Relaxed structures from a DFT study of a neutral Al atom on Ga's site in clean GaN(11-20)

They can include metastable forms and reference structures, such as a clean host or a free molecule. Learned potentials proposed many of the starting structures, and made any amorphous part.

A slab (AlGa63H16N64), relaxed in r2SCAN+rVV10 with the first 32 atoms held:
144
Lattice="11.0051 0 0 0 10.3482 0 0 0 25" pbc="T T F"
H 1.093 2.071 6
H 6.595 2.071 6
H 4.41 4.658 6
H 9.912 4.658 6
H 1.093 7.245 6
H 6.595 7.245 6
H 4.41 9.832 6
H 9.912 9.832 6
H 4.145 2.281 6.458
H 9.648 2.281 6.458
H 1.357 4.868 6.458
H 6.86 4.868 6.458
H 4.145 7.455 6.458
H 9.648 7.455 6.458
H 1.357 10.042 6.458
H 6.86 10.042 6.458
Ga 3.668 0 7.284
Ga 9.171 0 7.284
N 3.668 1.949 7.284
N 9.171 1.949 7.284
Ga 1.834 2.587 7.284
Ga 7.337 2.587 7.284
N 1.834 4.536 7.284
N 7.337 4.536 7.284
Ga 3.668 5.174 7.284
Ga 9.171 5.174 7.284
N 3.668 7.123 7.284
N 9.171 7.123 7.284
Ga 1.834 7.761 7.284
Ga 7.337 7.761 7.284
N 1.834 9.71 7.284
N 7.337 9.71 7.284
Ga 0.894 0.03 8.865
Ga 6.396 0.03 8.865
N 0.937 1.975 8.892
N 6.439 1.975 8.892
Ga 4.609 2.617 8.865
Ga 10.111 2.617 8.865
N 4.566 4.561 8.891
N 10.068 4.561 8.892
Ga 0.894 5.204 8.865
Ga 6.396 5.204 8.865
N 0.937 7.149 8.892
N 6.439 7.148 8.891
Ga 4.609 7.791 8.865
Ga 10.111 7.791 8.865
N 4.566 9.736 8.892
N 10.069 9.736 8.892
Ga 3.66 0.028 10.472
Ga 9.162 0.028 10.472
N 3.678 1.977 10.452
N 9.18 1.977 10.452
Ga 1.843 2.615 10.472
Ga 7.345 2.615 10.473
N 1.825 4.564 10.452
N 7.327 4.564 10.453
Ga 3.66 5.202 10.472
Ga 9.162 5.202 10.472
N 3.678 7.151 10.451
N 9.18 7.151 10.451
Ga 1.843 7.789 10.472
Ga 7.345 7.789 10.471
N 1.825 9.738 10.452
N 7.328 9.738 10.452
Ga 0.913 0.027 12.047
Ga 6.416 0.027 12.047
Ga 4.589 2.614 12.047
Ga 10.092 2.614 12.047
Ga 0.913 5.201 12.047
Ga 6.415 5.201 12.048
Ga 4.59 7.788 12.045
Ga 10.092 7.788 12.046
N 0.921 1.976 12.057
N 6.424 1.976 12.058
N 4.581 4.563 12.056
N 10.083 4.563 12.057
N 0.921 7.15 12.056
N 6.424 7.15 12.055
N 4.581 9.737 12.057
N 10.084 9.737 12.057
Ga 3.668 0.024 13.649
Ga 9.171 0.025 13.648
N 3.67 1.974 13.637
N 9.173 1.975 13.637
Ga 1.835 2.612 13.649
Ga 7.337 2.611 13.649
N 1.831 4.562 13.638
N 7.335 4.561 13.64
Ga 3.667 5.199 13.647
Ga 9.17 5.199 13.649
N 3.669 7.149 13.634
N 9.173 7.149 13.636
Ga 1.835 7.785 13.648
Ga 7.337 7.786 13.646
N 1.833 9.736 13.637
N 7.335 9.737 13.638
Ga 0.912 0.028 15.216
Ga 6.415 0.027 15.217
N 0.928 1.979 15.238
N 6.431 1.98 15.24
Ga 4.591 2.614 15.216
Ga 10.094 2.615 15.215
N 4.574 4.564 15.233
N 10.076 4.566 15.239
Ga 0.911 5.202 15.217
Ga 6.413 5.201 15.217
N 0.927 7.153 15.237
N 6.43 7.153 15.231
Ga 4.591 7.788 15.213
Ga 10.094 7.79 15.213
N 4.576 9.74 15.237
N 10.079 9.741 15.237
N 3.669 1.964 16.833
N 9.168 1.969 16.83
N 1.837 4.554 16.833
N 3.665 7.141 16.825
N 9.172 7.142 16.827
N 1.836 9.729 16.832
N 7.338 9.724 16.832
Ga 3.656 0.016 16.876
Ga 9.154 0.021 16.871
Ga 1.851 2.608 16.873
Ga 7.351 2.613 16.873
N 7.323 4.566 16.855
Ga 3.657 5.195 16.873
Ga 9.15 5.195 16.87
Ga 1.85 7.782 16.871
Ga 7.35 7.775 16.872
Ga 0.737 0.145 18.207
Ga 6.242 0.143 18.209
Ga 4.769 2.736 18.203
Ga 10.267 2.732 18.207
Ga 0.733 5.319 18.205
Al 6.247 5.303 18.178
Ga 4.781 7.89 18.2
Ga 10.268 7.907 18.204
N 0.929 1.955 18.42
N 6.435 1.953 18.424
N 4.63 4.549 18.384
N 10.07 4.542 18.419
N 0.929 7.128 18.419
N 6.422 7.066 18.38
N 4.581 9.7 18.418
N 10.074 9.717 18.419

A slab (AlGa63H16N64), relaxed in r2SCAN+rVV10 with the first 32 atoms held:
144
Lattice="11.0051 0 0 0 10.3482 0 0 0 25" pbc="T T F"
H 1.093 2.071 6
H 6.595 2.071 6
H 4.41 4.658 6
H 9.912 4.658 6
H 1.093 7.245 6
H 6.595 7.245 6
H 4.41 9.832 6
H 9.912 9.832 6
H 4.145 2.281 6.458
H 9.648 2.281 6.458
H 1.357 4.868 6.458
H 6.86 4.868 6.458
H 4.145 7.455 6.458
H 9.648 7.455 6.458
H 1.357 10.042 6.458
H 6.86 10.042 6.458
Ga 3.668 0 7.284
Ga 9.171 0 7.284
N 3.668 1.949 7.284
N 9.171 1.949 7.284
Ga 1.834 2.587 7.284
Ga 7.337 2.587 7.284
N 1.834 4.536 7.284
N 7.337 4.536 7.284
Ga 3.668 5.174 7.284
Ga 9.171 5.174 7.284
N 3.668 7.123 7.284
N 9.171 7.123 7.284
Ga 1.834 7.761 7.284
Ga 7.337 7.761 7.284
N 1.834 9.71 7.284
N 7.337 9.71 7.284
Ga 0.894 0.03 8.865
Ga 6.396 0.03 8.865
N 0.937 1.975 8.892
N 6.439 1.975 8.893
Ga 4.609 2.617 8.865
Ga 10.111 2.617 8.865
N 4.566 4.561 8.892
N 10.069 4.561 8.891
Ga 0.894 5.204 8.865
Ga 6.396 5.204 8.865
N 0.937 7.149 8.892
N 6.439 7.149 8.892
Ga 4.609 7.791 8.865
Ga 10.111 7.791 8.865
N 4.566 9.736 8.892
N 10.069 9.736 8.891
Ga 3.66 0.028 10.472
Ga 9.162 0.028 10.472
N 3.678 1.977 10.453
N 9.18 1.977 10.451
Ga 1.843 2.615 10.473
Ga 7.345 2.614 10.474
N 1.825 4.564 10.451
N 7.327 4.564 10.451
Ga 3.66 5.202 10.472
Ga 9.162 5.201 10.471
N 3.678 7.151 10.452
N 9.18 7.151 10.451
Ga 1.843 7.789 10.472
Ga 7.345 7.789 10.472
N 1.825 9.738 10.451
N 7.328 9.738 10.452
Ga 0.914 0.027 12.047
Ga 6.415 0.026 12.046
Ga 4.589 2.614 12.048
Ga 10.093 2.614 12.045
Ga 0.914 5.2 12.046
Ga 6.415 5.201 12.046
Ga 4.589 7.788 12.047
Ga 10.092 7.787 12.045
N 0.923 1.976 12.058
N 6.423 1.975 12.06
N 4.581 4.563 12.057
N 10.084 4.563 12.055
N 0.922 7.15 12.057
N 6.424 7.151 12.056
N 4.581 9.737 12.057
N 10.084 9.736 12.055
Ga 3.669 0.024 13.649
Ga 9.17 0.024 13.646
N 3.674 1.975 13.642
N 9.172 1.973 13.632
N 1.833 4.561 13.637
N 7.335 4.561 13.634
Ga 3.668 5.198 13.65
Ga 9.17 5.199 13.645
N 3.67 7.149 13.638
N 9.172 7.149 13.635
Ga 1.835 7.786 13.649
Ga 7.336 7.785 13.649
N 1.833 9.736 13.638
N 7.334 9.737 13.638
Ga 1.835 2.611 13.651
Ga 7.337 2.611 13.652
Ga 0.911 0.027 15.215
Ga 6.416 0.036 15.216
N 0.921 1.978 15.237
Ga 4.598 2.612 15.22
Ga 10.087 2.613 15.213
N 4.574 4.564 15.238
N 10.077 4.565 15.233
Ga 0.909 5.202 15.214
Ga 6.415 5.193 15.215
N 6.429 7.145 15.235
N 0.926 7.153 15.237
Ga 4.593 7.788 15.216
Ga 10.092 7.788 15.214
N 4.579 9.742 15.238
N 10.077 9.741 15.236
N 6.452 1.995 15.266
N 3.66 1.965 16.829
N 9.126 1.981 16.818
N 7.336 4.502 16.82
N 1.832 4.555 16.83
N 3.667 7.143 16.831
N 9.166 7.132 16.824
N 1.834 9.727 16.831
N 7.338 9.721 16.825
Ga 3.652 0.018 16.873
Ga 9.15 0.029 16.865
Ga 1.843 2.609 16.871
Al 7.352 2.603 16.852
Ga 3.65 5.196 16.873
Ga 9.145 5.185 16.865
Ga 1.848 7.781 16.873
Ga 7.352 7.778 16.866
Ga 0.73 0.143 18.203
Ga 6.242 0.154 18.194
Ga 4.768 2.735 18.194
Ga 10.247 2.728 18.193
Ga 0.728 5.317 18.205
Ga 6.246 5.3 18.191
Ga 4.774 7.902 18.206
Ga 10.26 7.905 18.201
N 6.443 1.968 18.339
N 0.91 1.954 18.41
N 4.57 4.542 18.421
N 10.067 4.538 18.414
N 0.922 7.127 18.417
N 6.436 7.111 18.408
N 4.582 9.714 18.418
N 10.067 9.716 18.411

A slab (AlGa63H16N64), relaxed in r2SCAN+rVV10 with the first 32 atoms held:
144
Lattice="11.0051 0 0 0 10.3482 0 0 0 25" pbc="T T F"
H 1.093 2.071 6
H 6.595 2.071 6
H 4.41 4.658 6
H 9.912 4.658 6
H 1.093 7.245 6
H 6.595 7.245 6
H 4.41 9.832 6
H 9.912 9.832 6
H 4.145 2.281 6.458
H 9.648 2.281 6.458
H 1.357 4.868 6.458
H 6.86 4.868 6.458
H 4.145 7.455 6.458
H 9.648 7.455 6.458
H 1.357 10.042 6.458
H 6.86 10.042 6.458
Ga 3.668 0 7.284
Ga 9.171 0 7.284
N 3.668 1.949 7.284
N 9.171 1.949 7.284
Ga 1.834 2.587 7.284
Ga 7.337 2.587 7.284
N 1.834 4.536 7.284
N 7.337 4.536 7.284
Ga 3.668 5.174 7.284
Ga 9.171 5.174 7.284
N 3.668 7.123 7.284
N 9.171 7.123 7.284
Ga 1.834 7.761 7.284
Ga 7.337 7.761 7.284
N 1.834 9.71 7.284
N 7.337 9.71 7.284
Ga 0.894 0.03 8.865
Ga 6.396 0.03 8.865
N 0.937 1.975 8.892
N 6.439 1.975 8.892
Ga 4.609 2.617 8.865
Ga 10.111 2.617 8.865
N 4.566 4.562 8.892
N 10.068 4.562 8.892
Ga 0.894 5.204 8.865
Ga 6.397 5.203 8.867
N 0.936 7.149 8.891
N 6.439 7.148 8.892
Ga 4.609 7.79 8.865
Ga 10.111 7.791 8.865
N 4.566 9.735 8.891
N 10.069 9.736 8.891
Ga 3.66 0.027 10.472
Ga 9.163 0.028 10.471
N 3.677 1.977 10.451
N 9.18 1.977 10.45
Ga 1.843 2.615 10.472
Ga 7.346 2.614 10.472
N 1.824 4.564 10.452
N 7.328 4.564 10.456
Ga 3.66 5.202 10.473
Ga 9.163 5.202 10.473
N 3.677 7.151 10.451
N 9.18 7.151 10.451
Ga 1.842 7.789 10.472
Ga 7.345 7.789 10.472
N 1.825 9.738 10.451
N 7.328 9.739 10.451
Ga 0.913 0.027 12.046
Ga 6.417 0.026 12.047
Ga 4.59 2.613 12.045
Ga 10.092 2.614 12.045
Ga 0.913 5.201 12.049
Ga 4.59 7.788 12.045
Ga 10.092 7.788 12.046
N 0.921 1.977 12.056
N 6.425 1.977 12.058
N 4.582 4.562 12.055
N 10.081 4.563 12.059
Ga 6.416 5.2 12.053
N 0.921 7.15 12.056
N 6.424 7.149 12.055
N 4.582 9.738 12.056
N 10.084 9.737 12.056
Ga 3.67 0.024 13.649
Ga 9.167 0.024 13.646
N 3.672 1.977 13.638
N 9.168 1.976 13.634
Ga 1.837 2.612 13.647
Ga 7.335 2.621 13.648
N 1.84 4.562 13.637
Ga 9.162 5.198 13.648
N 3.671 7.148 13.635
N 9.172 7.148 13.635
Ga 1.837 7.786 13.647
N 1.835 9.737 13.635
N 7.334 9.728 13.637
N 7.313 4.577 13.67
Ga 3.677 5.198 13.651
Ga 7.333 7.776 13.652
Ga 0.912 0.028 15.213
Ga 6.414 0.027 15.21
N 0.927 1.979 15.234
N 6.429 1.975 15.232
Ga 4.596 2.625 15.212
Ga 10.094 2.615 15.21
N 4.622 4.582 15.233
N 10.08 4.565 15.231
Ga 0.912 5.203 15.211
Al 6.415 5.197 15.209
N 6.429 7.098 15.231
N 0.928 7.154 15.235
Ga 4.6 7.778 15.213
Ga 10.095 7.789 15.211
N 4.579 9.732 15.234
N 10.079 9.741 15.233
N 3.67 1.969 16.823
N 9.165 1.969 16.823
N 1.841 4.555 16.823
N 7.315 4.571 16.777
N 3.669 7.142 16.829
N 9.169 7.141 16.823
N 1.837 9.73 16.828
N 7.336 9.721 16.821
Ga 3.656 0.021 16.866
Ga 9.153 0.021 16.865
Ga 1.85 2.609 16.867
Ga 7.35 2.618 16.859
Ga 3.661 5.195 16.863
Ga 9.145 5.195 16.857
Ga 1.851 7.783 16.869
Ga 7.348 7.773 16.858
Ga 0.736 0.147 18.203
Ga 6.244 0.147 18.198
Ga 4.766 2.732 18.204
Ga 10.265 2.733 18.2
Ga 0.733 5.32 18.196
Ga 6.239 5.319 18.189
Ga 4.768 7.908 18.206
Ga 10.265 7.907 18.202
N 0.928 1.957 18.414
N 6.437 1.959 18.409
N 4.574 4.541 18.416
N 10.068 4.543 18.404
N 0.927 7.128 18.414
N 6.435 7.127 18.414
N 4.577 9.719 18.415
N 10.073 9.717 18.413

A slab (AlGa63H16N64), relaxed in r2SCAN+rVV10 with the first 32 atoms held:
144
Lattice="11.0051 0 0 0 10.3482 0 0 0 25" pbc="T T F"
H 1.093 2.071 6
H 6.595 2.071 6
H 4.41 4.658 6
H 9.912 4.658 6
H 1.093 7.245 6
H 6.595 7.245 6
H 4.41 9.832 6
H 9.912 9.832 6
H 4.145 2.281 6.458
H 9.648 2.281 6.458
H 1.357 4.868 6.458
H 6.86 4.868 6.458
H 4.145 7.455 6.458
H 9.648 7.455 6.458
H 1.357 10.042 6.458
H 6.86 10.042 6.458
Ga 3.668 0 7.284
Ga 9.171 0 7.284
N 3.668 1.949 7.284
N 9.171 1.949 7.284
Ga 1.834 2.587 7.284
Ga 7.337 2.587 7.284
N 1.834 4.536 7.284
N 7.337 4.536 7.284
Ga 3.668 5.174 7.284
Ga 9.171 5.174 7.284
N 3.668 7.123 7.284
N 9.171 7.123 7.284
Ga 1.834 7.761 7.284
Ga 7.337 7.761 7.284
N 1.834 9.71 7.284
N 7.337 9.71 7.284
Ga 0.894 0.03 8.865
Ga 6.396 0.03 8.865
N 0.938 1.975 8.892
N 6.439 1.975 8.896
Ga 4.609 2.617 8.865
Ga 10.111 2.617 8.865
N 4.566 4.562 8.891
N 10.069 4.561 8.891
Ga 0.894 5.203 8.865
Ga 6.396 5.204 8.865
N 0.937 7.148 8.891
N 6.439 7.149 8.892
Ga 4.609 7.791 8.864
Ga 10.112 7.791 8.865
N 4.566 9.736 8.891
N 10.069 9.735 8.891
N 9.179 1.976 10.45
N 7.328 4.563 10.45
Ga 3.661 0.027 10.472
Ga 9.162 0.027 10.471
N 3.681 1.977 10.454
Ga 1.843 2.614 10.474
Ga 7.345 2.613 10.479
N 1.826 4.564 10.451
Ga 3.66 5.202 10.472
Ga 9.162 5.202 10.47
N 3.678 7.152 10.451
N 9.179 7.152 10.45
Ga 1.843 7.789 10.471
Ga 7.344 7.788 10.473
N 1.825 9.739 10.451
N 7.326 9.74 10.453
Ga 0.912 0.027 12.045
Ga 6.418 0.036 12.047
Ga 4.598 2.613 12.048
Ga 10.083 2.613 12.049
Ga 0.911 5.201 12.044
Ga 4.593 7.787 12.044
Ga 10.09 7.787 12.046
N 0.914 1.976 12.056
N 6.446 1.991 12.092
N 4.582 4.562 12.054
N 10.083 4.562 12.054
Ga 6.419 5.191 12.05
N 6.425 7.142 12.056
N 0.92 7.15 12.054
N 4.585 9.739 12.054
N 10.082 9.739 12.057
Ga 3.668 0.024 13.644
Ga 9.165 0.034 13.644
N 3.668 1.974 13.632
N 9.126 1.991 13.633
Ga 1.834 2.612 13.644
Al 7.338 2.607 13.642
N 7.335 4.508 13.633
N 1.832 4.562 13.633
Ga 3.667 5.199 13.644
Ga 9.162 5.189 13.644
N 3.67 7.15 13.633
N 9.169 7.141 13.633
Ga 1.835 7.786 13.645
Ga 7.337 7.785 13.644
N 1.833 9.735 13.633
N 7.335 9.731 13.632
Ga 0.91 0.028 15.209
Ga 6.416 0.037 15.205
N 0.92 1.979 15.228
N 6.451 1.994 15.188
Ga 4.6 2.614 15.203
Ga 10.085 2.614 15.204
N 4.576 4.565 15.232
N 10.077 4.565 15.232
Ga 0.909 5.202 15.21
Ga 6.418 5.192 15.202
N 6.431 7.145 15.229
N 0.925 7.154 15.232
Ga 4.595 7.788 15.21
Ga 10.091 7.789 15.208
N 4.58 9.742 15.232
N 10.076 9.742 15.229
N 3.67 1.968 16.816
N 9.17 1.967 16.823
Ga 7.351 2.608 16.85
N 1.835 4.555 16.823
N 7.338 4.554 16.823
N 3.668 7.143 16.823
N 9.17 7.142 16.824
N 1.835 9.73 16.823
N 7.336 9.73 16.819
Ga 3.653 0.022 16.864
Ga 9.155 0.021 16.865
Ga 1.849 2.609 16.86
Ga 3.653 5.196 16.864
Ga 9.155 5.196 16.866
Ga 1.849 7.783 16.865
Ga 7.351 7.782 16.862
Ga 0.737 0.146 18.201
Ga 6.238 0.145 18.196
Ga 4.765 2.735 18.195
Ga 10.268 2.733 18.198
Ga 0.738 5.319 18.201
Ga 6.24 5.32 18.198
Ga 4.765 7.907 18.202
Ga 10.268 7.907 18.202
N 0.931 1.956 18.409
N 6.431 1.955 18.397
N 4.572 4.544 18.413
N 10.075 4.543 18.414
N 0.931 7.129 18.413
N 6.433 7.13 18.411
N 4.571 9.717 18.414
N 10.075 9.717 18.413

A slab (AlGa63H16N64), relaxed in r2SCAN+rVV10 with the first 32 atoms held:
144
Lattice="11.0051 0 0 0 10.3482 0 0 0 25" pbc="T T F"
H 1.093 2.071 6
H 6.595 2.071 6
H 4.41 4.658 6
H 9.912 4.658 6
H 1.093 7.245 6
H 6.595 7.245 6
H 4.41 9.832 6
H 9.912 9.832 6
H 4.145 2.281 6.458
H 9.648 2.281 6.458
H 1.357 4.868 6.458
H 6.86 4.868 6.458
H 4.145 7.455 6.458
H 9.648 7.455 6.458
H 1.357 10.042 6.458
H 6.86 10.042 6.458
Ga 3.668 0 7.284
Ga 9.171 0 7.284
N 3.668 1.949 7.284
N 9.171 1.949 7.284
Ga 1.834 2.587 7.284
Ga 7.337 2.587 7.284
N 1.834 4.536 7.284
N 7.337 4.536 7.284
Ga 3.668 5.174 7.284
Ga 9.171 5.174 7.284
N 3.668 7.123 7.284
N 9.171 7.123 7.284
Ga 1.834 7.761 7.284
Ga 7.337 7.761 7.284
N 1.834 9.71 7.284
N 7.337 9.71 7.284
Ga 0.894 0.03 8.864
Ga 6.398 0.029 8.866
N 0.936 1.975 8.891
N 6.441 1.976 8.893
Ga 4.61 2.616 8.864
Ga 10.111 2.617 8.865
N 4.567 4.56 8.889
N 10.065 4.562 8.894
Ga 0.894 5.203 8.866
Ga 6.398 5.202 8.871
N 0.936 7.148 8.891
N 6.439 7.147 8.89
Ga 4.61 7.791 8.863
Ga 10.111 7.791 8.865
N 4.567 9.736 8.891
N 10.069 9.736 8.891
N 9.176 1.978 10.449
N 9.18 7.15 10.449
N 3.679 7.15 10.449
N 1.827 9.738 10.449
Ga 3.663 0.027 10.472
Ga 9.159 0.027 10.47
N 3.68 1.979 10.452
Ga 1.845 2.614 10.471
Ga 7.344 2.624 10.473
N 1.832 4.564 10.451
N 7.306 4.58 10.487
Ga 3.669 5.2 10.474
Ga 9.154 5.2 10.474
Ga 1.845 7.789 10.47
Ga 7.342 7.778 10.476
N 7.327 9.73 10.451
Ga 0.913 0.026 12.043
Ga 6.416 0.026 12.042
Ga 4.595 2.623 12.042
Ga 10.093 2.613 12.042
Ga 0.914 5.201 12.042
Al 6.417 5.196 12.042
Ga 4.599 7.777 12.043
Ga 10.093 7.788 12.043
N 0.921 1.975 12.053
N 6.424 1.971 12.052
N 4.628 4.579 12.052
N 10.086 4.561 12.052
N 6.424 7.095 12.052
N 0.922 7.15 12.053
N 4.586 9.728 12.053
N 10.084 9.737 12.053
Ga 3.671 0.024 13.641
Ga 9.168 0.024 13.643
N 3.673 1.976 13.628
N 9.169 1.976 13.631
Ga 1.837 2.612 13.642
Ga 7.336 2.62 13.638
N 1.84 4.562 13.628
N 7.314 4.577 13.591
Ga 3.677 5.197 13.637
Ga 9.162 5.197 13.637
N 3.671 7.148 13.632
N 9.172 7.148 13.631
Ga 1.837 7.786 13.643
Ga 7.334 7.776 13.635
N 1.835 9.736 13.632
N 7.334 9.728 13.629
Ga 0.912 0.028 15.209
Ga 6.415 0.027 15.206
N 0.928 1.98 15.23
N 6.431 1.98 15.227
Ga 4.592 2.614 15.209
Ga 10.094 2.615 15.208
N 4.576 4.565 15.23
N 10.076 4.566 15.224
Ga 0.912 5.202 15.205
Ga 6.415 5.201 15.196
N 0.927 7.153 15.231
N 6.43 7.152 15.23
Ga 4.592 7.789 15.209
Ga 10.094 7.789 15.208
N 4.577 9.741 15.231
N 10.079 9.741 15.23
N 3.668 1.967 16.823
N 9.171 1.967 16.822
N 1.834 4.555 16.821
N 7.338 4.554 16.812
N 3.668 7.142 16.824
N 9.171 7.142 16.822
N 1.835 9.729 16.824
N 7.338 9.729 16.821
Ga 3.654 0.021 16.865
Ga 9.156 0.021 16.865
Ga 1.85 2.609 16.865
Ga 7.353 2.608 16.861
Ga 3.653 5.196 16.862
Ga 9.156 5.196 16.86
Ga 1.85 7.783 16.865
Ga 7.353 7.783 16.862
Ga 0.737 0.146 18.201
Ga 6.241 0.146 18.199
Ga 4.767 2.733 18.199
Ga 10.268 2.733 18.2
Ga 0.736 5.32 18.199
Ga 6.241 5.319 18.192
Ga 4.767 7.906 18.201
Ga 10.268 7.907 18.201
N 0.93 1.956 18.413
N 6.434 1.956 18.41
N 4.574 4.543 18.409
N 10.074 4.543 18.409
N 0.93 7.129 18.413
N 6.435 7.128 18.41
N 4.574 9.716 18.413
N 10.075 9.717 18.413
